Relaxed structures from a DFT study of the I2 stacking fault on (0001) in a random wurtzite Ga0.833Sc0.167N alloy

They can include metastable forms and reference structures, such as a clean host or a free molecule. Learned potentials proposed many of the starting structures, and made any amorphous part.

The alloy (Ga60N72Sc12), relaxed in r2SCAN:
144
Lattice="9.7254 -5.6149 0 0 11.2299 0 -1.6209 -0.9358 15.6606" pbc="T T T"
Ga 4.861 -2.818 0.348
Ga 8.092 -2.781 0.304
Ga 3.235 -0.014 0.318
Ga 6.418 -0.038 0.3
Ga 0.026 0.052 0.26
Ga 1.645 2.798 0.324
Ga 4.826 2.77 0.337
Sc 8.052 2.832 0.265
Ga 3.285 5.612 0.324
Ga 1.684 8.438 0.293
Sc 0.031 5.605 0.369
Ga 6.464 5.624 0.355
N 8.109 -2.667 2.25
N 0.076 0.051 2.205
N 4.892 -2.815 2.322
N 3.263 -0.017 2.278
N 6.446 0.002 2.272
N 1.637 2.824 2.316
N 4.834 2.775 2.302
N 8.012 2.789 2.331
N 3.257 5.618 2.292
N 6.404 5.557 2.325
N 1.744 8.384 2.25
N 0.014 5.671 2.478
Sc 8.107 -4.631 2.913
Ga 3.29 -1.875 2.934
Ga 6.483 -1.834 2.933
Ga 1.659 0.921 2.899
Ga 4.845 0.926 2.932
Ga 8.022 0.947 2.95
Ga -0.001 3.759 2.939
Ga 3.266 3.766 2.919
Sc 0.039 9.344 2.933
Ga 6.42 3.716 2.973
Ga 4.849 6.55 2.972
Ga 1.703 6.576 2.959
N 1.618 0.792 4.85
N 3.268 -1.867 4.899
N 6.479 -1.851 4.905
N 4.822 0.933 4.892
N 7.955 0.996 4.881
N -0.082 3.668 4.867
N 3.328 3.81 4.865
N 1.752 6.619 4.902
N 8.13 -4.688 4.977
N 6.477 3.748 4.955
N 4.897 6.583 4.975
N 0.01 9.33 4.996
Sc -0.025 5.647 5.439
Ga 3.239 -0.027 5.534
Ga 6.429 0.021 5.548
Sc 1.637 2.756 5.507
Ga 4.851 2.794 5.531
Ga 6.522 5.621 5.541
Ga 4.875 -2.754 5.552
Ga 8.069 -2.818 5.567
Ga 0.007 -0.037 5.583
Ga 8.1 2.805 5.553
Ga 3.276 5.622 5.568
Ga 1.671 8.444 5.567
N 8.109 -2.786 7.52
N 4.87 -2.644 7.525
N 0.024 -0.014 7.534
N 3.209 0.012 7.495
N 6.48 0.047 7.504
N 4.749 2.735 7.479
N 8.22 2.732 7.495
N -0.03 5.586 7.537
N 6.605 5.647 7.475
N 1.646 8.418 7.513
N 1.564 2.766 7.583
N 3.141 5.534 7.553
Ga 8.162 -4.651 8.149
Ga 3.203 -1.821 8.143
Ga 6.531 -1.799 8.138
Ga 4.826 0.901 8.147
Sc 6.5 3.694 8.104
Ga 1.55 6.555 8.137
Sc 4.886 6.58 8.064
Ga 0.029 9.346 8.148
Ga 1.61 0.914 8.178
Ga 8.118 0.917 8.166
Ga -0.01 3.747 8.178
Ga 3.182 3.656 8.172
N 8.141 -4.656 10.113
N 3.113 -1.808 10.083
N 6.622 -1.782 10.08
N 1.591 0.907 10.125
N 4.86 0.882 10.116
N 8.092 0.96 10.13
N 3.24 3.577 10.14
N 0.018 3.756 10.137
N 4.959 6.524 10.138
N 1.49 6.63 10.081
N -0.044 9.382 10.114
N 6.494 3.715 10.176
Sc 4.88 -2.717 10.688
Ga 1.577 2.744 10.747
Sc 3.192 5.59 10.657
Ga 6.56 5.59 10.749
Ga 1.554 8.459 10.749
Ga 8.139 -2.79 10.76
Ga -0.008 -0.007 10.764
Ga 3.2 0.016 10.759
Ga 6.511 0.029 10.765
Ga 4.899 2.738 10.762
Ga 8.114 2.806 10.773
Ga -0.038 5.625 10.755
N 8.081 -2.8 12.73
N 4.849 -2.677 12.745
N 0.001 -0.024 12.73
N 3.212 0.009 12.719
N 6.508 0.013 12.734
N 1.505 2.715 12.691
N 4.974 2.733 12.712
N 8.149 2.791 12.731
N -0.008 5.599 12.723
N 3.161 5.639 12.714
N 6.601 5.574 12.69
N 1.609 8.431 12.72
Ga 4.855 0.885 13.342
Ga 8.131 0.941 13.35
Sc 3.223 3.68 13.329
Ga 6.544 3.739 13.33
Sc 4.885 6.574 13.336
Ga 8.142 -4.67 13.355
Ga 3.209 -1.849 13.372
Ga 6.481 -1.836 13.365
Ga 1.588 0.899 13.373
Ga -0.015 3.724 13.353
Ga 1.588 6.566 13.36
Ga 0.006 9.355 13.362
N 8.117 -4.627 15.324
N 3.195 -1.906 15.342
N 6.412 -1.877 15.315
N 1.603 0.906 15.347
N 4.747 0.858 15.293
N 0.1 3.698 15.321
N 6.485 3.872 15.301
N 1.65 6.541 15.328
N -1.539 6.597 15.307
N 0.01 9.369 15.321
N 3.261 3.711 15.416
N 4.855 6.55 15.436

The alloy (Ga60N72Sc12), relaxed in r2SCAN:
144
Lattice="9.7254 -5.6149 0 0 11.2299 0 0 1.8717 15.6615" pbc="T T T"
Ga 8.088 -2.786 0.336
Ga 3.303 0.011 0.296
Ga 6.487 -0.018 0.329
Ga 9.707 0.025 0.286
Ga 4.861 2.78 0.335
Ga 8.037 2.775 0.294
Ga 1.652 2.863 0.262
Ga 3.256 5.609 0.346
Sc 9.672 5.648 0.262
Ga 4.902 8.415 0.325
Ga 6.452 5.588 0.351
Sc 1.632 8.413 0.366
N 9.721 0.135 2.235
N 1.703 2.857 2.205
N 8.031 -2.852 2.307
N 3.367 -0.044 2.252
N 6.52 -0.016 2.306
N 4.889 2.777 2.292
N 8.067 2.812 2.268
N 3.248 5.633 2.335
N 6.464 5.59 2.316
N 9.636 5.601 2.329
N 4.879 8.422 2.293
N 1.63 8.478 2.476
Sc 1.665 0.921 2.934
Ga 4.917 0.921 2.934
Ga 8.103 0.974 2.927
Ga 3.285 3.724 2.903
Ga 6.468 3.735 2.933
Sc 0.009 3.791 2.914
Ga 9.641 3.759 2.948
Ga 1.608 6.567 2.939
Ga 4.887 6.572 2.924
Ga 6.472 -1.875 2.967
Ga 8.047 6.535 2.971
Ga 3.322 9.378 2.959
N 4.892 0.936 4.899
N 8.099 0.956 4.901
N 3.239 3.597 4.853
N 6.443 3.741 4.893
N 9.575 3.807 4.879
N 1.531 6.478 4.866
N 4.949 6.618 4.869
N 3.372 9.425 4.903
N 6.52 -1.84 4.97
N 1.632 0.908 4.998
N 0.027 3.734 4.978
N 8.1 6.561 4.953
Sc 1.593 8.455 5.439
Ga 8.143 -2.799 5.544
Ga 4.86 2.778 5.532
Ga 8.051 2.829 5.544
Sc 3.254 5.564 5.5
Ga 6.474 5.604 5.528
Ga 3.293 0.02 5.568
Ga 6.497 0.05 5.552
Ga 9.687 -0.011 5.569
Ga 1.629 2.77 5.587
Ga 9.721 5.615 5.553
Ga 4.899 8.432 5.569
N 8.223 -2.775 7.478
N 3.268 -0.004 7.515
N 6.491 0.159 7.524
N 1.645 2.794 7.539
N 4.829 2.817 7.493
N 8.101 2.853 7.5
N 6.372 5.543 7.476
N 0.004 5.635 7.52
N 1.591 8.395 7.536
N 0.115 11.156 7.496
N 3.182 5.574 7.577
N 4.765 8.345 7.555
Sc 6.509 -1.842 8.077
Ga 4.826 0.986 8.145
Ga 8.15 1.008 8.134
Ga 6.447 3.707 8.139
Sc 8.12 6.502 8.108
Ga 3.17 9.363 8.137
Ga 1.651 0.922 8.152
Ga 3.233 3.724 8.18
Ga 0.055 3.771 8.152
Ga 4.801 6.463 8.165
Ga 1.611 6.556 8.177
Ga 0.012 9.339 8.165
N 1.578 0.959 10.119
N 4.74 1.002 10.087
N 8.239 1.023 10.071
N 3.216 3.719 10.129
N 6.48 3.686 10.103
N 0.033 3.765 10.118
N 9.707 3.767 10.129
N 4.856 6.383 10.129
N 1.637 6.571 10.136
N 3.109 9.439 10.081
N 6.584 -1.901 10.155
N 8.114 6.517 10.181
Ga 3.181 0.037 10.75
Sc 6.507 0.09 10.699
Ga 6.509 5.538 10.749
Sc 4.811 8.393 10.653
Ga 8.184 -2.844 10.765
Ga 1.615 2.804 10.759
Ga 4.828 2.827 10.763
Ga 8.125 2.831 10.758
Ga 0.032 5.637 10.751
Ga 3.194 5.56 10.751
Ga 1.579 8.441 10.759
Ga 0.011 11.226 10.779
N 8.232 -2.88 12.715
N 3.248 0.01 12.721
N 9.701 0.016 12.714
N 1.626 2.794 12.722
N 4.849 2.823 12.728
N 8.116 2.806 12.721
N 3.113 5.542 12.7
N 6.568 5.524 12.688
N 1.602 8.431 12.73
N 4.781 8.438 12.706
N 0.049 11.209 12.742
N 6.494 0.125 12.759
Sc 6.514 -1.862 13.321
Ga 0.039 3.771 13.343
Sc 4.838 6.487 13.343
Ga 8.134 6.489 13.327
Ga 1.586 6.563 13.35
Ga 1.645 0.942 13.35
Ga 4.855 0.964 13.37
Ga 8.119 0.969 13.386
Ga 3.218 3.716 13.359
Ga 6.496 3.699 13.365
Ga 9.712 3.741 13.354
Ga 3.218 9.37 13.363
N 4.89 0.922 15.333
N 1.7 0.984 15.307
N 3.253 3.749 15.322
N 6.445 3.699 15.335
N 9.639 3.732 15.301
N 0.005 3.884 15.304
N 7.991 6.48 15.287
N 1.627 6.605 15.321
N 3.326 9.318 15.334
N 6.505 -1.897 15.413
N 8.101 0.943 15.357
N 4.842 6.519 15.436

The alloy (Ga60N72Sc12), relaxed in r2SCAN:
144
Lattice="9.7254 -5.6149 0 0 11.2299 0 1.6209 -0.9358 15.6582" pbc="T T T"
Ga 9.697 -5.594 0.311
Ga 4.926 -2.795 0.301
Ga 8.12 -2.816 0.35
Ga 6.481 -0.019 0.313
Ga 9.668 -0.026 0.305
Ga 3.265 0.051 0.274
Ga 1.601 2.834 0.278
Ga 8.065 2.784 0.313
Ga 6.535 5.601 0.347
Sc 1.565 8.459 0.272
Ga 4.884 2.781 0.354
Sc 3.251 5.612 0.384
N 3.316 0.047 2.216
N 1.619 2.944 2.229
N 4.985 -2.848 2.261
N 8.153 -2.815 2.321
N 6.509 -0.021 2.276
N 9.694 0.008 2.276
N 4.879 2.805 2.338
N 8.074 2.786 2.286
N 6.515 5.607 2.311
N 9.638 5.566 2.284
N 1.529 8.407 2.336
N 3.253 5.67 2.492
Sc 3.282 -1.889 2.941
Ga 6.541 -1.881 2.93
Ga 9.733 -1.829 2.936
Ga 4.904 0.907 2.91
Ga 8.089 0.933 2.923
Sc 1.618 0.981 2.906
Ga 3.237 3.751 2.935
Ga 6.507 3.759 2.929
Ga 9.659 3.726 2.959
Ga 1.539 6.568 2.959
Ga 4.952 6.569 2.961
Ga 8.097 6.551 2.973
N 6.516 -1.869 4.896
N 9.725 -1.851 4.907
N 4.862 0.784 4.857
N 8.065 0.936 4.886
N 3.158 3.664 4.863
N 6.57 3.806 4.874
N 9.718 3.752 4.944
N 1.473 6.613 4.887
N 4.998 6.617 4.906
N 8.144 -4.648 4.974
N 1.646 0.924 4.972
N 3.253 9.328 5.003
Sc 3.219 5.644 5.435
Ga 9.764 -5.609 5.543
Ga 6.485 -0.03 5.533
Ga 9.671 0.022 5.546
Sc 4.877 2.752 5.505
Ga 8.096 2.795 5.531
Ga 4.917 -2.787 5.568
Ga 8.12 -2.757 5.552
Ga 3.249 -0.039 5.585
Ga 1.587 2.794 5.567
Ga 6.523 5.622 5.572
Ga 1.615 8.423 5.553
N 9.845 -5.585 7.475
N 4.889 -2.81 7.515
N 8.111 -2.648 7.524
N 3.267 -0.012 7.537
N 6.452 0.012 7.494
N 9.72 0.046 7.501
N 7.994 2.736 7.478
N 1.626 2.826 7.518
N 3.212 5.587 7.535
N 1.734 8.349 7.495
N 4.805 2.769 7.583
N 6.387 5.537 7.56
Sc 8.132 -4.65 8.076
Ga 3.27 -1.884 8.148
Ga 6.447 -1.819 8.146
Ga 9.772 -1.801 8.132
Ga 8.068 0.901 8.143
Ga 1.676 0.962 8.148
Sc 9.742 3.693 8.109
Ga 4.791 6.557 8.138
Ga 4.854 0.917 8.179
Ga 3.23 3.748 8.179
Ga 6.425 3.656 8.172
Ga 1.633 6.531 8.163
N 3.193 -1.844 10.115
N 6.357 -1.798 10.087
N 9.859 -1.788 10.069
N 4.837 0.916 10.128
N 8.101 0.883 10.108
N 1.651 0.953 10.111
N 6.484 3.576 10.141
N 3.252 3.759 10.139
N 1.6 6.573 10.128
N 4.727 6.636 10.083
N 8.205 -4.709 10.155
N 9.74 3.708 10.18
Ga 4.794 -2.76 10.746
Sc 8.122 -2.715 10.693
Sc 6.429 5.59 10.652
Ga 9.805 -5.655 10.763
Ga 3.234 0.002 10.755
Ga 6.448 0.027 10.767
Ga 9.743 0.019 10.755
Ga 8.143 2.733 10.76
Ga 1.645 2.817 10.753
Ga 4.815 2.756 10.752
Ga 3.196 5.632 10.757
Ga 1.633 8.415 10.782
N 4.851 -2.772 12.715
N 3.249 0.001 12.715
N 6.468 0.034 12.733
N 9.728 -0.016 12.716
N 4.735 2.749 12.7
N 8.224 2.722 12.704
N 1.577 2.792 12.716
N 9.85 5.533 12.71
N 3.218 5.616 12.726
N 6.398 5.637 12.706
N 1.678 8.387 12.745
N 8.095 -2.68 12.751
Sc 8.138 -4.667 13.311
Ga 3.181 3.739 13.335
Sc 6.483 3.677 13.325
Ga 1.596 6.526 13.348
Ga 4.833 6.586 13.338
Ga 9.728 -1.854 13.383
Ga 3.246 -1.838 13.351
Ga 6.463 -1.831 13.362
Ga 1.652 0.927 13.365
Ga 4.836 0.93 13.362
Ga 8.124 0.896 13.371
Ga 9.792 3.691 13.354
N 6.486 -1.858 15.325
N 9.698 -1.903 15.349
N 3.24 -1.732 15.307
N 1.615 0.943 15.34
N 8.087 0.903 15.344
N 11.232 0.868 15.296
N 4.869 0.981 15.329
N 3.158 3.735 15.289
N 9.746 3.716 15.329
N 4.934 6.607 15.303
N 8.151 -4.701 15.401
N 6.571 3.692 15.412

The alloy (Ga60N72Sc12), relaxed in r2SCAN:
144
Lattice="9.7254 -5.6149 0 0 11.2299 0 0 -1.8717 15.6654" pbc="T T T"
Sc 9.688 3.761 0.2
Sc 1.637 6.472 0.225
Ga 8.056 -4.649 0.322
Ga 9.704 -1.926 0.298
Ga 3.324 -1.822 0.28
Ga 6.486 -1.843 0.327
Ga 8.06 0.917 0.31
Ga 1.673 0.959 0.279
Ga 4.878 0.957 0.312
Ga 3.241 3.703 0.333
Ga 6.45 3.767 0.333
Ga 4.881 6.579 0.341
N 3.345 -1.825 2.23
N 1.725 0.978 2.227
N 8.005 -4.619 2.288
N 9.702 -1.896 2.263
N 6.49 -1.832 2.296
N 8.08 0.936 2.274
N 4.895 0.972 2.283
N 3.252 3.734 2.302
N 9.66 3.7 2.276
N 6.488 3.77 2.305
N 1.622 6.419 2.308
N 4.851 6.571 2.311
Ga 4.898 -2.787 2.921
Ga 8.076 -2.778 2.928
Sc 0.002 0.038 2.923
Ga 3.297 0.008 2.884
Ga 6.477 0.016 2.927
Ga 9.68 -0.028 2.896
Ga 1.619 2.816 2.884
Ga 4.884 2.83 2.916
Ga 8.074 2.79 2.942
Ga 3.273 5.591 2.935
Sc 1.657 8.389 2.933
Ga 6.453 5.638 2.958
N 3.235 -0.118 4.847
N 9.605 0.049 4.845
N 1.535 2.77 4.832
N 4.88 -2.804 4.893
N 8.094 -2.784 4.903
N 6.447 0.005 4.89
N 8.106 2.808 4.933
N 4.934 2.862 4.868
N 3.335 5.653 4.894
N 0.026 -0.002 4.991
N 6.51 5.643 4.969
N 1.632 8.395 5.003
Ga 6.491 -3.689 5.55
Ga 4.855 -0.956 5.525
Ga 8.06 -0.906 5.531
Sc 3.238 1.835 5.531
Ga 6.473 1.866 5.525
Sc 1.583 4.708 5.531
Ga 8.143 4.683 5.54
Ga 0 7.475 5.546
Ga 9.694 -3.74 5.556
Ga 1.632 -0.972 5.583
Ga 4.884 4.683 5.558
Ga 3.285 7.492 5.56
N 6.49 -3.581 7.521
N 1.648 -0.953 7.537
N 4.83 -0.922 7.488
N 8.108 -0.885 7.497
N 6.374 1.806 7.474
N 0.008 1.895 7.514
N 8.223 4.705 7.473
N 0.115 7.403 7.492
N 3.267 7.475 7.514
N 3.177 1.833 7.601
N 1.587 4.648 7.6
N 4.755 4.6 7.55
Ga 4.825 -2.754 8.137
Ga 8.152 -2.734 8.127
Ga 0.056 0.026 8.14
Ga 6.449 -0.032 8.133
Sc 8.124 2.755 8.112
Sc 6.506 5.643 8.059
Ga 3.233 -0.025 8.182
Ga 4.804 2.723 8.169
Ga 1.604 2.803 8.21
Ga 0.005 5.6 8.198
Ga 3.176 5.621 8.161
Ga 1.648 8.405 8.15
N 4.741 -2.736 10.079
N 8.243 -2.721 10.068
N 6.485 -0.051 10.1
N 0.036 0.016 10.106
N 3.218 -0.029 10.128
N 4.863 2.642 10.13
N 6.584 5.587 10.134
N 3.112 5.695 10.104
N 1.574 8.443 10.123
N 9.712 0.026 10.163
N 1.633 2.817 10.164
N 8.122 2.772 10.187
Sc 6.505 -3.653 10.688
Ga 3.206 1.81 10.748
Sc 4.819 4.652 10.658
Ga 3.185 7.533 10.749
Ga 1.616 -0.939 10.761
Ga 4.835 -0.911 10.762
Ga 8.12 -0.916 10.76
Ga 6.514 1.799 10.755
Ga 0.022 1.875 10.76
Ga 8.182 4.649 10.751
Ga 1.585 4.687 10.785
Ga 0.012 7.487 10.809
N 9.683 -3.77 12.724
N 6.488 -3.608 12.747
N 1.634 -0.949 12.725
N 4.864 -0.902 12.723
N 8.108 -0.945 12.718
N 3.135 1.789 12.686
N 6.576 1.798 12.697
N 8.218 4.622 12.692
N 4.784 4.705 12.708
N 3.257 7.518 12.713
N 1.614 4.656 12.771
N 0.047 7.468 12.791
Ga 9.705 -0.031 13.346
Ga 1.582 2.738 13.339
Sc 4.838 2.758 13.349
Ga 8.123 2.793 13.333
Sc 6.508 5.645 13.329
Ga 4.866 -2.753 13.369
Ga 8.116 -2.781 13.389
Ga 0.032 -0.026 13.371
Ga 3.231 -0.024 13.363
Ga 6.508 -0.022 13.374
Ga 3.233 5.66 13.356
Ga 1.665 8.439 13.363
N 9.716 -5.66 15.343
N 1.734 -2.753 15.31
N 4.914 -2.753 15.327
N 9.634 -0.078 15.279
N 3.282 0.002 15.321
N 6.474 0.023 15.342
N 1.612 2.629 15.286
N 7.966 2.89 15.289
N 3.329 5.69 15.311
N 6.473 -5.569 15.409
N 8.108 -2.818 15.351
N 4.824 2.824 15.434

The alloy (Ga60N72Sc12), relaxed in r2SCAN:
144
Lattice="9.7254 -5.6149 0 0 11.2299 0 1.6209 0.9358 15.6681" pbc="T T T"
Sc 9.705 3.779 0.248
Sc 1.638 6.507 0.237
Ga 3.3 -1.868 0.286
Ga 9.683 -1.896 0.299
Ga 6.487 -1.849 0.331
Ga 1.629 0.942 0.278
Ga 8.066 0.927 0.316
Ga 4.892 0.952 0.285
Ga 3.263 3.712 0.299
Ga 6.462 3.762 0.316
Ga 4.893 6.566 0.33
Ga 8.093 6.58 0.336
N 1.543 0.886 2.234
N 4.956 0.98 2.231
N 3.33 3.772 2.248
N 3.242 9.231 2.25
N 6.472 -1.846 2.299
N 9.609 -1.809 2.264
N 8.104 0.962 2.286
N 9.7 3.745 2.337
N 6.515 3.77 2.288
N 1.601 6.528 2.326
N 4.874 6.55 2.303
N 8.109 6.577 2.309
Sc 3.266 -0.035 2.902
Ga 6.51 0.019 2.923
Ga 9.694 0.025 2.935
Sc 1.599 2.836 2.906
Ga 4.913 2.811 2.892
Ga 8.096 2.814 2.938
Ga 3.249 5.616 2.903
Ga 6.503 5.635 2.912
Ga 1.586 8.399 2.914
Ga 4.888 8.406 2.916
Ga 8.066 -2.783 2.955
Ga 9.693 5.602 2.954
N 3.171 5.563 4.849
N 6.499 0.003 4.892
N 9.712 0.019 4.909
N 4.859 2.685 4.851
N 8.068 2.806 4.899
N 9.732 5.625 4.942
N 6.557 5.668 4.865
N 1.521 8.474 4.862
N 4.949 8.467 4.878
N 8.126 -2.777 4.966
N 3.248 -0.026 4.979
N 1.642 2.802 4.977
Ga 9.76 -3.733 5.542
Ga 6.476 1.848 5.531
Ga 9.69 1.901 5.531
Sc 4.871 4.634 5.541
Ga 8.097 4.673 5.523
Sc 3.215 7.506 5.537
Ga 6.499 7.491 5.55
Ga 1.625 10.287 5.549
Ga 4.9 -0.927 5.551
Ga 8.108 -0.881 5.552
Ga 3.25 1.835 5.574
Ga 1.593 4.677 5.554
N 9.844 -3.711 7.473
N 4.886 -0.944 7.508
N 8.109 -0.771 7.521
N 3.268 1.856 7.531
N 6.45 1.886 7.493
N 9.73 1.924 7.497
N 7.994 4.614 7.474
N 1.63 4.702 7.514
N 6.373 7.408 7.545
N 1.738 10.215 7.494
N 4.8 4.64 7.61
N 3.209 7.456 7.604
Sc 8.124 -2.776 8.055
Ga 3.27 -0.013 8.15
Ga 6.445 0.053 8.139
Ga 9.773 0.073 8.127
Ga 1.678 2.835 8.142
Ga 8.07 2.775 8.134
Sc 9.745 5.567 8.107
Ga 4.853 2.782 8.185
Ga 6.426 5.532 8.173
Ga 3.225 5.61 8.212
Ga 1.627 8.41 8.195
Ga 4.797 8.432 8.16
N 8.207 -2.832 10.127
N 3.196 0.023 10.121
N 6.363 0.071 10.08
N 9.862 0.086 10.068
N 1.657 2.826 10.108
N 4.839 2.778 10.132
N 8.104 2.756 10.102
N 6.483 5.45 10.138
N 4.732 8.504 10.103
N 3.254 5.625 10.165
N 9.744 5.583 10.18
N 1.607 8.45 10.158
Ga 4.805 -0.888 10.747
Sc 8.126 -0.847 10.693
Sc 6.444 7.464 10.652
Ga 9.802 -3.772 10.75
Ga 3.235 1.868 10.763
Ga 6.454 1.894 10.768
Ga 9.743 1.893 10.757
Ga 4.823 4.616 10.754
Ga 8.141 4.608 10.753
Ga 1.643 4.686 10.762
Ga 3.204 7.496 10.783
Ga 1.632 10.296 10.802
N 9.837 -3.799 12.692
N 4.876 -0.908 12.709
N 3.25 1.856 12.726
N 6.481 1.901 12.735
N 9.735 1.865 12.714
N 4.747 4.591 12.697
N 8.21 4.606 12.694
N 1.577 4.66 12.726
N 6.415 7.517 12.697
N 8.104 -0.805 12.755
N 3.232 7.466 12.769
N 1.669 10.276 12.778
Sc 8.133 -2.781 13.347
Sc 6.465 5.565 13.321
Ga 9.755 5.6 13.34
Ga 4.857 8.46 13.341
Ga 3.282 0.01 13.358
Ga 6.478 0.044 13.379
Ga 9.732 0.032 13.384
Ga 1.65 2.79 13.365
Ga 4.842 2.777 13.373
Ga 8.135 2.785 13.364
Ga 3.199 5.555 13.35
Ga 1.601 8.402 13.351
N 3.355 0.043 15.299
N 6.515 0.028 15.347
N 9.715 0.005 15.343
N 1.611 2.789 15.332
N 4.883 2.794 15.34
N 8.105 2.828 15.325
N 11.255 2.755 15.289
N 3.231 5.46 15.306
N 9.612 5.697 15.299
N 4.964 8.475 15.287
N 8.118 -2.774 15.435
N 6.47 5.63 15.396

The alloy (Ga60N72Sc12), relaxed in r2SCAN:
144
Lattice="9.7254 -5.6149 0 0 11.2299 0 -1.6209 0.9358 15.6683" pbc="T T T"
Sc -0.023 9.353 0.22
Ga 3.295 -1.825 0.311
Ga 6.455 -1.838 0.318
Ga 8.059 0.905 0.305
Ga 1.67 0.963 0.28
Ga 4.867 0.958 0.312
Ga 0.011 3.705 0.273
Ga 3.244 3.719 0.33
Ga 6.442 3.755 0.314
Sc 1.645 6.504 0.258
Ga 8.072 6.549 0.296
Ga 4.886 6.586 0.347
N 1.719 0.979 2.226
N 0.092 3.777 2.224
N 3.24 -1.851 2.285
N 6.373 -1.792 2.282
N 8.081 0.918 2.268
N 4.868 0.971 2.281
N 6.465 3.738 2.277
N 3.261 3.768 2.3
N 8.041 6.487 2.252
N 4.858 6.586 2.32
N 0.003 9.232 2.302
N 1.641 6.545 2.356
Sc 8.088 -2.779 2.897
Ga 3.277 0.02 2.911
Ga 6.455 0.037 2.932
Ga 1.663 2.809 2.892
Ga 4.857 2.819 2.923
Ga 8.065 2.783 2.902
Ga -0.004 5.619 2.89
Ga 3.268 5.632 2.94
Ga 6.452 5.596 2.932
Ga 1.658 8.407 2.938
Sc 0.036 11.197 2.934
Ga 4.833 -2.778 2.961
N 7.991 2.855 4.85
N -0.089 5.57 4.836
N 3.261 0.006 4.884
N 6.472 0.025 4.904
N 1.612 2.687 4.852
N 4.832 2.81 4.887
N 6.491 5.616 4.926
N 3.321 5.664 4.888
N 1.72 8.472 4.897
N 4.89 -2.775 4.97
N 8.127 -2.814 4.97
N 0.01 11.206 5.003
Ga 6.521 -3.74 5.536
Ga 4.869 -0.879 5.549
Ga 3.237 1.852 5.523
Ga 6.444 1.9 5.533
Sc 1.618 4.641 5.532
Ga 4.861 4.67 5.529
Ga 8.107 4.667 5.547
Sc -0.03 7.514 5.526
Ga 1.666 -0.923 5.561
Ga 8.071 -0.939 5.552
Ga 0.006 1.838 5.582
Ga 3.266 7.492 5.56
N 6.603 -3.716 7.469
N 1.647 -0.943 7.514
N 8.111 -0.915 7.512
N 4.868 -0.772 7.519
N 0.024 1.857 7.536
N 3.21 1.886 7.486
N 6.488 1.922 7.497
N 4.759 4.612 7.478
N 8.219 4.597 7.493
N 1.558 4.642 7.602
N 3.137 7.41 7.552
N -0.032 7.457 7.596
Sc 4.886 -2.777 8.061
Ga 8.159 -2.781 8.143
Ga 0.027 -0.015 8.149
Ga 3.205 0.055 8.139
Ga 6.531 0.072 8.127
Ga 4.829 2.774 8.135
Sc 6.506 5.565 8.115
Ga 1.612 2.783 8.18
Ga 8.11 2.793 8.194
Ga 3.187 5.532 8.167
Ga -0.018 5.611 8.207
Ga 1.557 8.431 8.158
N 4.964 -2.833 10.138
N 8.139 -2.791 10.109
N 3.12 0.071 10.081
N 6.62 0.084 10.068
N 1.597 2.778 10.126
N 4.863 2.754 10.101
N 3.243 5.451 10.129
N 1.492 8.505 10.1
N -0.047 11.251 10.121
N 8.09 2.832 10.158
N 0.011 5.625 10.16
N 6.501 5.58 10.189
Ga 1.562 -0.889 10.748
Sc 4.883 -0.845 10.696
Ga 1.585 4.618 10.744
Sc 3.198 7.461 10.658
Ga 6.56 -3.774 10.755
Ga 8.127 -0.931 10.762
Ga -0.005 1.868 10.761
Ga 3.212 1.895 10.763
Ga 6.499 1.89 10.759
Ga 4.893 4.605 10.755
Ga 8.118 4.678 10.805
Ga -0.035 7.497 10.779
N 6.597 -3.804 12.698
N 8.065 -0.958 12.728
N 1.63 -0.905 12.711
N 0.014 1.858 12.725
N 3.238 1.904 12.726
N 6.487 1.858 12.718
N 1.513 4.598 12.682
N 4.954 4.602 12.696
N 3.162 7.517 12.709
N 4.859 -0.801 12.758
N 8.154 4.655 12.784
N -0.004 7.471 12.76
Sc 4.887 -2.779 13.336
Ga 8.086 2.773 13.343
Ga -0.032 5.561 13.334
Sc 3.216 5.568 13.344
Ga 6.507 5.588 13.329
Ga 8.139 -2.832 13.367
Ga 0.039 0.015 13.366
Ga 6.492 0.023 13.392
Ga 3.229 0.053 13.375
Ga 1.607 2.788 13.364
Ga 4.885 2.779 13.37
Ga 1.61 8.47 13.359
N 8.102 -2.846 15.338
N 0.103 0.056 15.314
N 3.26 0.051 15.335
N 8.016 2.717 15.276
N 1.656 2.821 15.324
N 4.849 2.816 15.338
N 0.01 5.475 15.277
N 6.359 5.666 15.282
N 1.711 8.505 15.317
N 4.864 -2.767 15.419
N 6.482 -0.023 15.358
N 3.208 5.642 15.428
